Relaxed crystal structures

Na2CO3 (C2/m), relaxed in PBE0:
{"group": "C2/m", "cell": {"a": 8.857, "b": 5.275, "c": 6.066, "beta": 102.25}, "sites": [["Na", "2a", 0, 0, 0], ["Na", "2c", 0, 0, 0.5], ["Na", "4i", 0.1707, 0.5, 0.7457], ["C", "4i", 0.1632, 0.5, 0.2488], ["O", "8j", 0.1007, 0.29, 0.2877], ["O", "4i", 0.2874, 0.5, 0.1725]]}

Na2C2O4 (Immm), relaxed in PBE0:
{"group": "Immm", "cell": {"a": 3.38, "b": 5.916, "c": 9.838}, "sites": [["Na", "4i", 0, 0, 0.3124], ["C", "4g", 0, 0.1328, 0], ["O", "8l", 0, 0.2279, 0.1133]]}

Na2C2O4 (P-1), relaxed in PBE0:
{"group": "P-1", "cell": {"a": 3.49, "b": 5.256, "c": 5.896, "alpha": 65.63, "beta": 94.15, "gamma": 89.11}, "sites": [["Na", "2i", 0.7166, 0.4225, 0.2753], ["C", "2i", 0.1185, 0.9833, 0.1247], ["O", "2i", 0.1807, 0.7408, 0.2897], ["O", "2i", 0.2265, 0.2026, 0.138]]}

CO2 (Cmce), relaxed in PBE0:
{"group": "Cmce", "cell": {"a": 5.973, "b": 5.308, "c": 6.837}, "sites": [["C", "4a", 0, 0, 0], ["O", "8f", 0, 0.1764, 0.099]]}

Na2CO2(C2O4) (P-1), relaxed in PBE0:
{"group": "P-1", "cell": {"a": 3.498, "b": 5.167, "c": 7.919, "alpha": 85.34, "beta": 80.84, "gamma": 88.38}, "sites": [["Na", "2i", 0.6119, 0.5327, 0.1872], ["C", "2i", 0.0733, 0.0298, 0.0856], ["C", "1f", 0.5, 0, 0.5], ["O", "2i", 0.0669, 0.8495, 0.2005], ["O", "2i", 0.1851, 0.2561, 0.0927], ["O", "2i", 0.5367, 0.2181, 0.4575]]}
